Relaxed point defects in Ta3O6N (Cm)

Each is one defect in a periodic cell, named by the atoms that it adds and removes. Nearby atoms may have rearranged, and its site needn't be the most stable one. Unless it was free, the lattice is the bulk crystal's, which may come from another functional.

Sn in place of one N atom (N8O54SnTa27, charge +1), loosely relaxed in r2SCAN:
90
Lattice="0 11.564 0 -10.3618 5.782 0.0003 -5.9618 0 10.3267" pbc="T T T"
O -5.852 3.845 0.018
O -9.981 11.595 0.005
Ta -10.338 13.519 0.024
Ta -3.887 3.858 0.097
Ta -10.346 5.819 0.071
O -9.982 7.759 0.068
Ta -7.723 7.756 0.086
Ta -10.374 9.679 0.061
Ta -7.677 11.604 0.059
Ta -7.703 15.443 0.057
Ta -3.823 11.625 0.176
O -3.752 7.802 1.819
O -3.693 3.845 1.9
O -7.906 3.919 1.899
O -10.482 5.811 1.94
O -7.875 7.762 1.944
O -10.449 9.74 1.924
O -7.832 11.593 1.89
O -10.467 13.54 1.912
O -3.637 11.713 1.954
O -5.832 11.686 3.728
Ta -7.672 3.93 3.837
O -5.854 3.941 3.75
O -3.968 5.875 3.78
Ta -3.846 7.798 3.832
O -8.2 9.707 3.846
O -3.961 9.717 3.816
O -8.163 13.566 3.837
O -3.873 2.015 3.923
Ta -10.447 5.794 3.904
O -8.232 5.864 3.876
O -10.054 7.819 3.924
Ta -7.677 7.796 3.874
O -5.883 7.806 3.915
Ta -10.435 9.831 3.871
Ta -7.653 11.65 3.856
O -9.855 11.691 3.851
Ta -10.424 13.576 3.866
O -9.901 15.448 3.92
Ta -3.861 3.95 3.955
O -12.268 5.726 4.031
O -12.264 9.896 3.974
Ta -3.867 11.652 3.992
O -12.26 13.574 3.981
O -7.714 3.889 5.8
O -8.066 7.77 5.835
O -7.622 11.602 5.793
O -4.016 4.018 5.915
O -10.257 5.725 5.936
O -3.936 7.767 5.862
O -10.194 9.867 5.868
O -4.015 11.559 5.935
O -10.256 13.448 5.862
Ta -10.532 7.824 6.022
O -12.268 7.907 6.107
Ta -7.803 3.883 7.643
Ta -7.734 7.804 7.735
Ta -7.614 11.573 7.66
Ta -14.274 13.516 7.701
Ta -10.385 13.542 7.706
Ta -14.234 5.828 7.778
O -8.14 5.804 7.811
Ta -14.434 9.659 7.775
Sn -11.003 10.352 7.805
O -8.184 13.466 7.777
Ta -10.42 5.776 7.885
O -7.989 9.709 7.854
O -12.217 13.463 7.896
N -9.862 3.83 8.123
O -12.244 5.714 8.053
N -5.849 7.694 8.135
N -9.927 7.777 8.076
N -5.907 3.858 8.176
O -14.01 7.775 8.242
O -14.021 11.566 8.191
N -5.81 11.672 8.197
O -14.075 15.439 8.213
O -7.873 3.848 9.945
O -7.87 7.721 9.889
O -7.88 11.635 9.889
O -9.964 13.488 9.91
O -9.956 5.793 9.989
N -14.204 9.679 10.008
O -9.902 9.752 10.044
N -14.211 13.521 10.037
N -14.223 5.822 10.067
O -11.836 7.79 10.283
Ta -9.882 7.818 10.29
O -11.775 11.578 10.276
O -15.976 15.453 10.325

Sn in place of one N atom (N8O54SnTa27, charge +3), loosely relaxed in r2SCAN:
90
Lattice="0 11.564 0 -10.3618 5.782 0.0003 -5.9618 0 10.3267" pbc="T T T"
Ta -10.353 5.781 0.018
O -9.983 7.706 0.044
Ta -10.353 9.637 0.021
O -9.999 11.562 0.045
Ta -10.354 13.491 0.025
Ta -7.708 7.706 0.086
Ta -7.685 11.562 0.059
Ta -3.879 11.566 0.096
O -9.983 15.419 0.051
Ta -7.706 15.416 0.083
O -7.863 3.846 1.921
O -3.671 3.831 1.854
O -10.466 5.783 1.922
O -7.864 7.713 1.921
O -3.669 7.729 1.856
O -10.484 9.615 1.929
O -7.851 11.56 1.894
O -3.686 11.571 1.905
O -10.479 13.505 1.932
O -5.827 3.903 3.74
O -5.829 7.661 3.738
O -5.824 11.574 3.719
Ta -3.902 3.796 3.783
Ta -10.438 5.782 3.845
Ta -3.904 7.764 3.786
Ta -10.377 9.622 3.835
O -8.18 9.631 3.843
Ta -7.661 11.559 3.85
Ta -10.379 13.507 3.839
O -8.182 13.491 3.841
Ta -7.68 3.859 3.867
O -8.183 5.777 3.86
O -9.894 7.706 3.911
Ta -7.682 7.692 3.87
O -9.894 11.562 3.868
Ta -3.868 11.563 3.94
O -9.896 15.421 3.918
O -3.818 1.936 3.964
O -12.257 5.766 3.995
O -3.714 5.78 3.999
O -3.833 9.627 3.954
O -12.228 9.704 4.049
O -12.229 13.421 4.048
Sn -12.57 11.553 5.674
O -7.655 3.821 5.805
O -10.251 5.791 5.827
O -7.654 7.737 5.806
O -7.635 11.564 5.789
O -3.89 3.954 5.897
O -3.895 7.615 5.896
O -10.238 9.72 5.86
O -4.006 11.56 5.9
O -10.235 13.39 5.86
Ta -10.408 5.785 7.648
Ta -7.72 3.843 7.664
Ta -14.247 5.778 7.747
O -8.139 5.78 7.74
Ta -7.718 7.714 7.667
Ta -10.376 9.601 7.703
Ta -7.654 11.561 7.652
Ta -10.375 13.525 7.704
Ta -14.31 9.605 7.771
O -8.188 9.67 7.755
Ta -14.31 13.516 7.769
O -8.187 13.452 7.758
O -12.225 5.772 7.874
O -12.207 9.693 7.876
O -12.206 13.424 7.876
N -9.888 3.854 8.109
N -9.886 7.71 8.115
N -5.87 3.826 8.187
O -14.036 7.703 8.2
N -5.869 7.742 8.191
O -14.08 11.561 8.187
N -5.838 11.559 8.19
O -14.036 15.418 8.205
O -7.871 3.825 9.908
O -9.946 5.782 9.95
O -7.87 7.723 9.911
O -9.946 9.674 9.885
O -7.889 11.558 9.876
O -9.949 13.454 9.881
N -14.208 5.779 10.038
N -14.212 9.634 10.021
N -14.211 13.488 10.024
O -11.808 3.832 10.322
Ta -9.864 3.854 10.317
O -11.809 7.729 10.323
Ta -9.865 7.717 10.32
O -11.792 11.56 10.283

Sn in place of one N atom (N8O54SnTa27, charge -1), loosely relaxed in r2SCAN:
90
Lattice="0 11.564 0 -10.3618 5.782 0.0003 -5.9618 0 10.3267" pbc="T T T"
O -9.974 7.7 0.046
Ta -7.658 7.685 0.019
Ta -3.913 11.578 0.03
O -9.975 15.426 0.035
Ta -7.665 15.437 0.021
Ta -3.837 3.858 0.108
Ta -3.83 7.726 0.108
Ta -7.723 11.561 0.147
O -5.922 11.573 0.316
O -10.543 5.757 1.843
O -7.833 3.822 1.855
O -3.642 3.773 1.936
O -7.805 7.726 1.854
O -3.649 7.763 1.941
O -10.501 9.669 1.868
O -3.763 11.591 1.934
O -10.488 13.457 1.883
O -8.064 11.565 1.966
O -9.885 7.673 3.635
O -5.868 3.831 3.673
Ta -10.442 5.788 3.731
O -5.866 7.75 3.694
O -5.889 11.572 3.739
O -9.887 15.452 3.676
Ta -7.7 3.847 3.814
O -8.17 5.78 3.809
Ta -7.699 7.711 3.814
Ta -10.46 9.645 3.757
O -8.231 9.638 3.825
Ta -10.456 13.499 3.782
O -8.233 13.485 3.84
Ta -3.899 3.851 3.904
O -3.941 5.783 3.888
Ta -3.896 7.712 3.904
Ta -7.701 11.56 3.881
Ta -3.874 11.566 3.861
O -3.892 1.934 4.018
O -12.257 5.786 3.995
O -3.888 9.637 3.998
O -12.271 9.675 4.007
O -9.996 11.565 4.007
O -12.269 13.451 4.003
O -10.239 9.056 5.616
O -10.268 14.034 5.666
O -7.638 3.832 5.759
O -10.221 5.79 5.77
O -7.635 7.724 5.763
O -7.751 11.554 5.808
O -4.093 3.937 5.891
O -4.064 7.638 5.896
O -4.074 11.565 5.889
Ta -10.516 9.075 7.393
Ta -10.504 13.999 7.457
Ta -7.669 3.853 7.63
Ta -10.454 5.776 7.586
O -7.922 5.778 7.643
Ta -7.66 7.688 7.635
O -12.346 9.05 7.58
Ta -14.37 5.775 7.716
Ta -14.264 9.622 7.718
O -8.289 9.587 7.674
Ta -7.856 11.546 7.672
Ta -14.26 13.491 7.726
O -8.262 13.517 7.677
O -12.328 14.042 7.662
O -12.278 5.768 7.783
Sn -10.812 11.528 7.769
N -5.83 3.817 8.181
N -9.734 4.07 8.227
N -9.741 7.486 8.235
O -14.234 7.668 8.227
N -5.824 7.739 8.184
N -5.962 11.545 8.178
O -13.834 11.555 8.17
O -14.222 15.447 8.224
O -7.811 3.809 9.912
O -7.808 7.732 9.913
O -7.909 11.571 9.946
N -14.185 5.78 10.026
N -14.159 9.633 9.993
N -14.164 13.486 9.999
O -9.918 13.523 10.002
O -9.882 9.619 10.088
O -9.863 5.781 10.24
O -11.768 7.691 10.244
Ta -5.985 11.574 10.249
O -11.773 3.886 10.272
Ta -16.27 9.626 10.285
O -15.945 11.562 10.305
Ta -16.267 13.515 10.303
